Relaxed structures: R-3m CaCN2(01-12) on I-42d SiO2(110)

4 cells of CaCN2(01-12) on 3 of SiO2(110), with [2-1-10] along [001]; the film is strained by −0.5% and −3.7% in the plane and +3.0% along its normal. The learned potential PET-MAD placed the film on the substrate, for up to three pairs of terminations. DFT then relaxed up to 6 Å on each side of the interface, with the rest of the substrate held and the rest of the film rigid, and the same atoms of each slab alone.

The interface (28 C, 28 Ca, 56 N, 66 O and 33 Si atoms), relaxed in r2SCAN+rVV10:
211
Lattice="-5.2997 5.0174 0 -4.4754 -10.0349 0 0 0 53.76" pbc="T T F"
O -3.749 -7.956 7.428
O -4.024 -2.938 7.428
O -4.299 2.079 7.428
Si -7.87 -2.54 8.284
Si -2.845 -2.54 8.284
Si -3.119 2.477 8.284
O -7.005 -6.091 8.563
O -7.28 -1.074 8.563
O -2.255 -1.074 8.563
O -7.041 -3.53 9.25
O -2.016 -3.53 9.25
O -2.291 1.488 9.25
Si -7.246 -5.047 9.773
Si -7.521 -0.03 9.773
Si -2.496 -0.03 9.773
O -8.75 -5.293 10.305
O -3.725 -5.293 10.305
O -4 -0.275 10.305
O -6.236 -5.298 11.001
O -6.51 -0.281 11.001
O -1.485 -0.281 11.001
Si -9.764 -5.018 11.527
Si -4.739 -5.018 11.527
Si -5.013 0 11.527
O -4.287 -8.507 12.015
O -4.562 -3.489 12.015
O -4.837 1.528 12.015
O -4.425 -6.001 12.766
O -4.7 -0.984 12.766
O -4.975 4.034 12.766
Si -4.613 -7.526 13.257
Si -4.888 -2.509 13.257
Si -5.162 2.509 13.257
O -6.125 -7.797 13.748
O -6.4 -2.779 13.748
O -1.375 -2.779 13.748
O -3.613 -7.797 14.493
O -3.888 -2.779 14.493
O -4.162 2.238 14.493
Si -7.4 -2.509 14.984
Si -2.375 -2.509 14.984
Si -2.65 2.509 14.984
O -6.938 -6.001 15.475
O -7.213 -0.984 15.475
O -2.188 -0.984 15.475
O -7.075 -3.492 16.221
O -2.05 -3.492 16.221
O -2.325 1.525 16.221
Si -7.263 -5.017 16.712
Si -2.238 -5.017 16.712
Si -2.513 0 16.712
O -8.775 -5.288 17.202
O -3.75 -5.288 17.202
O -4.025 -0.271 17.202
O -6.263 -5.288 17.948
O -6.537 -0.271 17.948
O -1.512 -0.271 17.948
Si -4.75 -5.017 18.439
Si -5.025 0 18.439
Si 0 0 18.439
O -4.288 -8.51 18.93
O -4.563 -3.492 18.93
O -4.837 1.525 18.93
O -4.425 -6.001 19.675
O -4.7 -0.984 19.675
O -4.975 4.034 19.675
Si -4.613 -7.526 20.166
Si -4.888 -2.509 20.166
Si -5.162 2.509 20.166
O -6.401 -2.876 20.564
O -6.097 -7.834 20.733
O -1.387 -2.644 20.7
O -3.576 -7.787 21.388
O -3.893 -2.688 21.428
O -4.183 2.119 21.371
Si -7.338 -2.537 21.826
Si -2.708 2.454 21.904
Si -2.382 -2.458 21.963
O -7.003 -1.012 22.237
O -7.146 -6.017 22.296
O -2.178 -1.015 22.678
O -2.055 -3.559 23.087
O -6.953 -3.504 23.068
O -2.478 1.516 23.195
Si -7.535 -0.09 23.459
O -3.79 -5.497 23.643
Si -7.258 -5.016 23.551
Si -2.564 0.036 23.849
O -8.767 -4.992 24.152
O -3.987 -0.392 24.473
O -6.226 -5.519 24.676
O -6.638 -0.377 24.781
O -4.519 -7.639 24.896
Si -4.677 -5.996 24.92
O -1.454 0.107 25.079
Si -4.454 -9.22 25.152
Si -5.221 0.083 25.46
O -5.021 1.564 25.93
O -4.137 -5.309 26.222
N -9.221 -4.545 26.782
N -5.264 -0.992 26.917
C -8.342 -3.9 27.416
N -6.465 -7.322 27.461
Ca -4.323 2.841 27.571
Ca -5.013 -3.675 27.651
Ca -7.857 -0.799 27.734
N -2.73 -3.517 27.813
C -4.627 -0.364 27.807
Ca -1.683 0.451 27.908
C -5.7 -6.616 28.102
N -7.518 -3.322 28.064
C -1.963 -2.639 28.117
N -1.173 -1.742 28.434
N -4.012 0.3 28.588
N -4.914 -5.895 28.71
N -4.883 -3.017 30.121
N -7.401 -0.631 30.173
N -1.278 0.752 30.244
N -3.908 3.223 30.16
C -4.13 -2.269 30.744
C -4.993 -8.52 30.836
C -7.644 -6.05 30.777
Ca -7.183 -2.938 30.803
Ca -0.964 -1.626 30.817
C -6.709 0.185 30.776
Ca -4.482 -5.36 30.874
Ca -3.637 0.892 30.877
N -4.226 -7.771 31.427
N -6.913 -5.279 31.4
N -3.377 -1.526 31.372
N -6.025 1.005 31.385
N -4.258 -5.075 33.225
N -6.908 -2.566 33.225
N -0.695 -1.312 33.225
N -3.345 1.197 33.225
Ca -3.938 -7.46 33.803
Ca -6.587 -4.951 33.803
C -3.48 -4.324 33.803
C -6.13 -1.816 33.803
Ca -3.025 -1.188 33.803
Ca -5.675 1.321 33.803
C -2.567 1.947 33.803
C -5.217 4.456 33.803
N -6.265 -7.336 34.383
N -8.915 -4.828 34.383
N -2.703 -3.573 34.383
N -5.352 -1.064 34.383
N -3.761 -7.204 36.233
N -6.411 -4.695 36.233
N -2.848 -0.932 36.233
N -5.498 1.577 36.233
Ca -6.09 -7.08 36.812
C -2.983 -6.453 36.812
Ca -8.74 -4.571 36.812
C -5.633 -3.945 36.812
Ca -2.528 -3.317 36.812
Ca -5.178 -0.808 36.812
C -2.07 -0.181 36.812
C -4.72 2.327 36.812
N -4.855 -3.193 37.391
N -7.505 -0.685 37.391
N -1.293 0.57 37.391
N -3.943 3.079 37.391
N -5.914 -6.824 39.242
N -8.563 -4.315 39.242
N -2.351 -3.061 39.242
N -5.001 -0.552 39.242
C -5.135 -6.073 39.82
C -7.785 -3.565 39.82
Ca -4.68 -2.937 39.82
C -1.573 -2.31 39.82
Ca -7.33 -0.428 39.82
C -4.223 0.199 39.82
Ca -1.118 0.826 39.82
Ca -3.768 3.335 39.82
N -4.358 -5.322 40.4
N -7.008 -2.813 40.4
N -0.795 -1.559 40.4
N -3.445 0.95 40.4
N -5.252 -8.884 42.212
N -7.902 -6.375 42.212
N -4.339 -2.612 42.212
N -6.989 -0.104 42.212
C -4.511 -8.101 42.789
C -7.161 -5.592 42.789
Ca -4.048 -4.959 42.824
Ca -6.698 -2.45 42.824
C -3.598 -1.829 42.789
C -6.248 0.68 42.789
Ca -3.135 1.313 42.824
Ca -5.785 3.822 42.824
N -3.768 -7.318 43.367
N -6.418 -4.809 43.367
N -2.856 -1.046 43.367
N -5.505 1.463 43.367
N -3.78 -4.68 45.278
N -6.43 -2.171 45.278
N -2.867 1.592 45.278
N -5.517 4.101 45.278
Ca -3.514 -7.053 45.73
Ca -6.164 -4.544 45.73
Ca -2.602 -0.781 45.73
Ca -5.252 1.728 45.73
C -6.569 -7.627 45.798
C -9.219 -5.118 45.798
C -3.007 -3.864 45.798
C -5.657 -1.355 45.798
N -5.809 -6.825 46.304
N -8.459 -4.316 46.304
N -2.247 -3.062 46.304
N -4.897 -0.553 46.304

The strained slab of R-3m CaCN2(01-12) alone (28 C, 28 Ca and 56 N atoms), relaxed in r2SCAN+rVV10:
112
Lattice="-5.2997 5.0174 0 -4.4754 -10.0349 0 0 0 32" pbc="T T F"
N -6.359 -7.338 6.545
N -9.009 -4.83 6.545
N -2.795 -3.576 6.545
N -5.445 -1.067 6.545
C -5.596 -6.534 7.049
C -8.246 -4.025 7.049
C -2.033 -2.771 7.049
C -4.683 -0.262 7.049
Ca -5.088 -3.344 7.09
Ca -7.738 -0.835 7.09
Ca -1.526 0.42 7.09
Ca -4.176 2.929 7.09
N -4.819 -5.714 7.557
N -7.469 -3.205 7.557
N -1.257 -1.95 7.557
N -3.907 0.559 7.557
N -4.847 -3.089 9.452
N -7.497 -0.58 9.452
N -1.286 0.675 9.452
N -3.935 3.184 9.452
C -5.015 -8.575 10.03
C -7.665 -6.067 10.03
Ca -4.564 -5.445 9.996
Ca -7.214 -2.936 9.996
C -4.102 -2.304 10.03
Ca -1.002 -1.681 9.996
C -6.752 0.205 10.03
Ca -3.652 0.827 9.996
N -4.269 -7.791 10.604
N -6.919 -5.282 10.604
N -3.357 -1.519 10.604
N -6.007 0.99 10.604
N -4.256 -5.081 12.413
N -6.906 -2.572 12.413
N -0.693 -1.318 12.413
N -3.343 1.191 12.413
Ca -3.935 -7.465 12.992
Ca -6.585 -4.957 12.992
C -3.478 -4.33 12.992
C -6.127 -1.821 12.992
Ca -3.023 -1.194 12.992
Ca -5.673 1.315 12.992
C -2.565 1.942 12.992
C -5.215 4.45 12.992
N -6.263 -7.342 13.571
N -8.913 -4.833 13.571
N -2.7 -3.579 13.571
N -5.35 -1.07 13.571
N -3.759 -7.21 15.421
N -6.409 -4.701 15.421
N -2.846 -0.938 15.421
N -5.496 1.571 15.421
Ca -6.088 -7.085 16
C -2.981 -6.459 16
Ca -8.738 -4.577 16
C -5.63 -3.95 16
Ca -2.526 -3.322 16
Ca -5.175 -0.814 16
C -2.068 -0.187 16
C -4.718 2.322 16
N -4.853 -3.199 16.58
N -7.503 -0.69 16.58
N -1.29 0.564 16.58
N -3.94 3.073 16.58
N -5.912 -6.83 18.43
N -8.561 -4.321 18.43
N -2.349 -3.067 18.43
N -4.999 -0.558 18.43
C -5.133 -6.079 19.008
C -7.783 -3.57 19.008
Ca -4.678 -2.943 19.008
C -1.571 -2.316 19.008
Ca -7.328 -0.434 19.008
C -4.221 0.193 19.008
Ca -1.116 0.821 19.008
Ca -3.766 3.329 19.008
N -4.356 -5.328 19.588
N -7.006 -2.819 19.588
N -0.793 -1.565 19.588
N -3.443 0.944 19.588
N -5.25 -8.89 21.401
N -7.9 -6.381 21.401
N -4.337 -2.618 21.401
N -6.987 -0.109 21.401
C -4.509 -8.107 21.977
C -7.159 -5.598 21.977
Ca -4.046 -4.964 22.012
Ca -6.696 -2.456 22.012
C -3.596 -1.835 21.977
C -6.246 0.674 21.977
Ca -3.133 1.307 22.012
Ca -5.783 3.816 22.012
N -3.766 -7.324 22.555
N -6.416 -4.815 22.555
N -2.854 -1.052 22.555
N -5.503 1.457 22.555
N -3.778 -4.685 24.466
N -6.428 -2.177 24.466
N -2.865 1.586 24.466
N -5.515 4.095 24.466
Ca -3.512 -7.059 24.919
Ca -6.162 -4.55 24.919
Ca -2.599 -0.787 24.919
Ca -5.249 1.722 24.919
C -6.567 -7.632 24.986
C -9.217 -5.124 24.986
C -3.005 -3.869 24.986
C -5.655 -1.36 24.986
N -5.807 -6.83 25.492
N -8.457 -4.322 25.492
N -2.245 -3.067 25.492
N -4.895 -0.559 25.492
